Relaxed structures: P-4m2 InGaSb2(100) [zincblende (110)] on P21/c La2SiO5(010)

4 cells of InGaSb2(100) on 2 of La2SiO5(010), with [010] along [100]; the film is strained by +4.9% and +3.5% in the plane and −2.4% along its normal. The learned potential PET-MAD placed the film on the substrate, for up to three pairs of terminations. DFT then relaxed up to 6 Å on each side of the interface, with the rest of the substrate held and the rest of the film rigid, and the same atoms of each slab alone.

The strained slab of P-4m2 InGaSb2(100) [zincblende (110)] alone (20 Ga, 20 In and 40 Sb atoms), relaxed in r2SCAN+rVV10:
80
Lattice="-2.962 8.7938 0 -14.0234 0 0 0 0 33.6" pbc="T T F"
Sb -4.378 0.258 6.849
Sb -12.131 2.455 6.849
Sb -5.86 4.654 6.849
Sb -13.612 6.852 6.849
In -6.484 1.992 7.563
In -14.236 4.191 7.564
In -7.965 6.39 7.563
In -15.717 8.587 7.564
Ga -3.077 0.723 9.128
Sb -8.673 1.212 9.125
Ga -10.83 2.922 9.129
Sb -2.402 3.41 9.124
Ga -4.558 5.119 9.128
Sb -10.154 5.609 9.124
Ga -12.311 7.319 9.128
Sb -3.883 7.807 9.124
Sb -4.541 0.214 11.337
In -6.917 1.851 11.317
Sb -12.294 2.413 11.337
In -14.669 4.05 11.317
Sb -6.023 4.611 11.337
In -8.398 6.249 11.317
Sb -13.775 6.81 11.337
In -16.15 8.447 11.317
Ga -3.042 0.743 13.5
Sb -8.635 1.235 13.501
Ga -10.794 2.941 13.5
Sb -2.364 3.434 13.501
Ga -4.523 5.14 13.5
Sb -10.116 5.632 13.501
Ga -12.275 7.338 13.5
Sb -3.845 7.831 13.501
Sb -4.551 0.215 15.669
In -6.911 1.859 15.671
Sb -12.303 2.414 15.669
In -14.663 4.058 15.671
Sb -6.032 4.612 15.669
In -8.392 6.256 15.671
Sb -13.784 6.811 15.669
In -16.144 8.454 15.671
Ga -3.042 0.743 17.839
Sb -8.635 1.235 17.84
Ga -10.794 2.941 17.839
Sb -2.364 3.434 17.84
Ga -4.523 5.14 17.839
Sb -10.116 5.632 17.84
Ga -12.275 7.338 17.839
Sb -3.845 7.831 17.84
Sb -4.551 0.215 20.008
In -6.911 1.859 20.011
Sb -12.303 2.414 20.008
In -14.663 4.058 20.011
Sb -6.032 4.612 20.008
In -8.392 6.256 20.011
Sb -13.784 6.811 20.008
In -16.144 8.454 20.011
Ga -3.042 0.743 22.179
Sb -8.635 1.235 22.179
Ga -10.794 2.941 22.179
Sb -2.364 3.434 22.179
Ga -4.523 5.14 22.179
Sb -10.116 5.632 22.179
Ga -12.275 7.338 22.179
Sb -3.845 7.831 22.179
Sb -4.613 0.2 24.306
Sb -12.366 2.399 24.306
Sb -6.094 4.597 24.306
Sb -13.847 6.796 24.306
In -6.968 1.845 24.437
In -14.72 4.043 24.437
In -8.449 6.242 24.437
In -16.201 8.44 24.437
Ga -2.641 0.893 25.931
Ga -10.393 3.091 25.931
Ga -4.122 5.29 25.931
Ga -11.874 7.488 25.931
Sb -8.55 1.27 26.751
Sb -2.278 3.469 26.751
Sb -10.031 5.667 26.751
Sb -3.759 7.866 26.751

The interface (20 Ga, 20 In, 40 La, 100 O, 40 Sb and 20 Si atoms), relaxed in r2SCAN+rVV10:
240
Lattice="-2.962 8.7938 0 -14.0234 0 0 0 0 53.76" pbc="T T F"
O -14.304 3.738 7.168
O -7.292 3.738 7.168
O -14.206 1.078 7.955
O -7.194 1.078 7.955
O -12.997 7.808 7.965
O -5.986 7.808 7.965
La -15.125 8.633 8.012
La -8.114 8.633 8.012
La -13.105 5.48 8.215
La -6.093 5.48 8.215
Si -14.403 2.646 8.322
Si -7.391 2.646 8.322
O -15.271 6.298 8.4
O -8.259 6.298 8.4
O -10.758 5.423 8.752
O -3.746 5.423 8.752
O -8.732 2.623 9.321
O -1.72 2.623 9.321
O -13.217 3.132 9.38
O -6.206 3.132 9.38
Si -9.469 6.111 9.47
Si -2.457 6.111 9.47
La -8.865 0.142 9.647
La -1.853 0.142 9.647
O -11.228 0.94 9.769
O -4.216 0.94 9.769
O -9.674 7.703 9.882
O -2.663 7.703 9.882
La -10.927 3.392 10.162
La -3.915 3.392 10.162
O -9.116 5.214 10.77
O -2.104 5.214 10.77
O -12.694 5.254 10.806
O -5.683 5.254 10.806
La -14.498 3.397 11.528
La -7.487 3.397 11.528
La -12.448 0.075 11.713
La -5.437 0.075 11.713
O -7.677 0.999 11.689
O -0.666 0.999 11.689
O -13.076 7.767 11.665
O -6.064 7.767 11.665
O -12.306 2.571 12.14
O -5.294 2.571 12.14
Si -12.902 6.204 12.086
Si -5.89 6.204 12.086
O -9.832 3.191 12.405
O -2.82 3.191 12.405
O -14.154 5.59 12.944
O -7.142 5.59 12.944
Si -11.109 2.626 13.248
Si -4.097 2.626 13.248
O -11.675 6.218 13.194
O -4.664 6.218 13.194
O -16.326 7.8 13.612
O -9.314 7.8 13.612
La -11.579 8.693 13.599
La -4.567 8.693 13.599
O -10.912 1.05 13.657
O -3.9 1.05 13.657
La -9.478 5.372 13.818
La -2.466 5.372 13.818
O -11.347 3.582 14.52
O -4.335 3.582 14.52
O -14.853 3.582 14.559
O -7.841 3.582 14.559
La -12.984 5.372 15.26
La -5.972 5.372 15.26
O -7.406 1.05 15.421
O -0.394 1.05 15.421
O -12.82 7.8 15.466
O -5.808 7.8 15.466
La -15.085 8.693 15.479
La -8.073 8.693 15.479
Si -14.614 2.626 15.83
Si -7.603 2.626 15.83
O -15.181 6.218 15.884
O -8.17 6.218 15.884
O -10.648 5.59 16.134
O -3.637 5.59 16.134
O -13.349 3.204 16.695
O -6.337 3.204 16.695
O -8.816 2.575 16.945
O -1.804 2.575 16.945
Si -9.383 6.167 16.999
Si -2.371 6.167 16.999
La -8.912 0.101 17.349
La -1.9 0.101 17.349
O -11.177 0.994 17.363
O -4.165 0.994 17.363
O -16.591 7.744 17.408
O -9.579 7.744 17.408
La -11.013 3.422 17.569
La -4.002 3.422 17.569
O -12.65 5.212 18.309
O -9.144 5.212 18.27
O -5.638 5.212 18.309
O -2.132 5.212 18.27
La -14.519 3.422 19.011
La -7.508 3.422 19.011
La -12.418 0.101 19.23
La -5.406 0.101 19.23
O -7.671 0.994 19.217
O -0.659 0.994 19.217
O -13.085 7.744 19.172
O -6.074 7.744 19.172
O -12.322 2.575 19.635
O -5.31 2.575 19.635
Si -12.888 6.167 19.58
Si -5.877 6.167 19.58
O -9.843 3.204 19.884
O -2.831 3.204 19.884
O -14.125 5.498 20.465
O -7.129 5.502 20.466
Si -4.088 2.613 20.739
Si -11.105 2.655 20.746
O -4.677 6.236 20.696
O -11.688 6.267 20.697
O -3.937 1.025 21.102
O -16.31 7.839 21.131
O -9.332 7.865 21.147
O -10.931 1.105 21.219
La -4.58 8.722 21.184
La -11.601 8.752 21.179
La -2.5 5.423 21.324
La -9.512 5.461 21.328
O -11.268 3.73 21.936
O -4.293 3.631 21.961
O -1.288 3.653 22.684
La -13.065 5.384 22.742
O -8.382 3.524 22.836
La -6.011 5.38 22.793
O -0.442 1.067 22.947
O -5.745 7.656 23.035
O -12.783 7.766 23.006
La -12.16 0.008 23.134
La -8.076 8.739 23.066
O -7.424 1.037 23.157
O -8.252 6.312 23.364
O -15.198 6.371 23.396
Si -14.516 2.577 23.621
O -3.64 5.636 23.594
O -10.768 5.873 23.637
Si -7.453 2.58 23.779
O -13.004 3.118 23.803
O -3.495 1.235 23.86
O -5.994 3.223 23.997
O -10.611 1.137 24.446
La -10.59 3.329 24.433
La -3.52 3.312 24.495
Si -9.405 6.138 24.527
Si -2.413 6.284 24.471
O -2.729 7.811 24.875
La -11.817 8.649 24.915
La -4.881 8.79 24.931
O -1.3 2.314 25.023
O -8.138 2.333 25.285
O -9.473 7.61 25.273
O -9.264 4.932 25.546
O -2.143 5.219 25.666
Sb -6.429 5.824 26.604
Sb -5.005 1.467 26.919
Ga -7.231 3.136 26.859
Sb -12.832 3.759 26.93
Ga -8.483 7.608 27.037
Sb -14.292 7.928 27.006
Ga -15.06 5.331 27.226
Ga -13.102 1.138 27.492
Sb -8.775 2.618 29.04
In -4.921 6.36 28.963
Sb -1.063 0.349 29.097
In -11.118 4.278 29.097
Sb -10.182 6.996 29.064
In -12.538 8.635 29.121
In -3.419 2.012 29.161
Sb -2.584 4.74 29.26
Ga -7.263 3.133 31.244
Sb -6.557 5.824 31.242
Ga -13.502 0.918 31.283
Sb -5.114 1.399 31.325
Sb -12.821 3.618 31.285
Ga -14.981 5.318 31.314
Ga -8.725 7.51 31.276
Sb -14.29 8.01 31.28
Sb -0.998 0.393 33.456
In -3.358 2.037 33.458
Sb -8.75 2.592 33.456
In -11.11 4.236 33.458
Sb -2.479 4.79 33.456
In -4.839 6.434 33.458
Sb -10.231 6.989 33.456
In -12.591 8.633 33.458
Ga -13.512 0.921 35.626
Sb -5.082 1.413 35.627
Ga -7.241 3.119 35.626
Sb -12.835 3.612 35.627
Ga -14.993 5.318 35.626
Sb -6.563 5.81 35.627
Ga -8.722 7.516 35.626
Sb -14.316 8.009 35.627
Sb -0.998 0.393 37.795
In -3.358 2.037 37.797
Sb -8.75 2.592 37.795
In -11.11 4.236 37.797
Sb -2.479 4.79 37.795
In -4.839 6.434 37.797
Sb -10.231 6.989 37.795
In -12.591 8.633 37.797
Ga -13.512 0.921 39.965
Sb -5.082 1.413 39.966
Ga -7.241 3.119 39.965
Sb -12.835 3.612 39.966
Ga -14.993 5.318 39.965
Sb -6.563 5.81 39.966
Ga -8.722 7.516 39.965
Sb -14.316 8.009 39.966
Sb -0.998 0.393 42.134
In -3.358 2.037 42.136
Sb -8.75 2.592 42.134
In -11.11 4.236 42.136
Sb -2.479 4.79 42.134
In -4.839 6.434 42.136
Sb -10.231 6.989 42.134
In -12.591 8.633 42.136
Ga -13.548 0.915 44.344
Sb -5.144 1.398 44.304
Ga -7.277 3.113 44.344
Sb -12.896 3.596 44.304
Ga -15.029 5.312 44.344
Sb -6.625 5.795 44.304
Ga -8.758 7.51 44.344
Sb -14.377 7.993 44.304
In -2.948 2.196 45.861
In -10.7 4.394 45.861
In -4.429 6.593 45.861
In -12.181 8.791 45.861
Sb -0.869 0.453 46.608
Sb -8.621 2.651 46.608
Sb -2.35 4.85 46.608
Sb -10.102 7.048 46.608

The strained slab of P-4m2 InGaSb2(100) [zincblende (110)] alone (20 Ga, 20 In and 40 Sb atoms), relaxed in r2SCAN+rVV10:
80
Lattice="-2.962 8.7938 0 -14.0234 0 0 0 0 33.6" pbc="T T F"
Sb -4.939 1.433 6.847
Sb -12.692 3.63 6.849
Sb -6.422 5.829 6.846
Sb -14.173 8.027 6.846
Ga -13.056 1.054 7.675
Ga -6.786 3.252 7.673
Ga -14.538 5.45 7.674
Ga -8.267 7.651 7.673
In -3.36 2.022 9.156
In -11.112 4.22 9.157
In -4.842 6.417 9.156
In -12.593 8.617 9.156
Sb -1.011 0.374 9.302
Sb -8.762 2.574 9.302
Sb -2.491 4.773 9.303
Sb -10.244 6.971 9.301
Ga -13.482 0.923 11.444
Sb -5.04 1.417 11.407
Ga -7.211 3.122 11.444
Sb -12.792 3.615 11.407
Ga -14.962 5.32 11.444
Sb -6.521 5.814 11.408
Ga -8.692 7.518 11.444
Sb -14.273 8.013 11.407
Sb -0.983 0.395 13.601
In -3.343 2.038 13.604
Sb -8.736 2.593 13.601
In -11.095 4.237 13.604
Sb -2.464 4.792 13.601
In -4.824 6.435 13.604
Sb -10.217 6.99 13.601
In -12.576 8.634 13.604
Ga -13.498 0.922 15.772
Sb -5.068 1.415 15.773
Ga -7.226 3.12 15.772
Sb -12.82 3.613 15.773
Ga -14.979 5.319 15.772
Sb -6.549 5.811 15.773
Ga -8.707 7.517 15.772
Sb -14.301 8.01 15.773
Sb -0.983 0.395 17.941
In -3.343 2.038 17.943
Sb -8.736 2.593 17.941
In -11.095 4.237 17.943
Sb -2.464 4.792 17.941
In -4.824 6.435 17.943
Sb -10.217 6.99 17.941
In -12.576 8.634 17.943
Ga -13.498 0.922 20.111
Sb -5.068 1.415 20.112
Ga -7.226 3.12 20.111
Sb -12.82 3.613 20.112
Ga -14.979 5.319 20.111
Sb -6.549 5.811 20.112
Ga -8.707 7.517 20.111
Sb -14.301 8.01 20.112
Sb -0.983 0.395 22.28
In -3.343 2.038 22.282
Sb -8.736 2.593 22.28
In -11.095 4.237 22.282
Sb -2.464 4.792 22.28
In -4.824 6.435 22.282
Sb -10.217 6.99 22.28
In -12.576 8.634 22.282
Sb -5.129 1.399 24.45
Sb -12.881 3.598 24.45
Sb -6.61 5.796 24.45
Sb -14.362 7.994 24.45
Ga -13.534 0.916 24.489
Ga -7.263 3.114 24.489
Ga -15.015 5.313 24.489
Ga -8.744 7.511 24.489
In -2.933 2.197 26.007
In -10.685 4.395 26.007
In -4.414 6.594 26.007
In -12.166 8.792 26.007
Sb -0.854 0.454 26.754
Sb -8.607 2.653 26.754
Sb -2.335 4.851 26.754
Sb -10.088 7.05 26.754
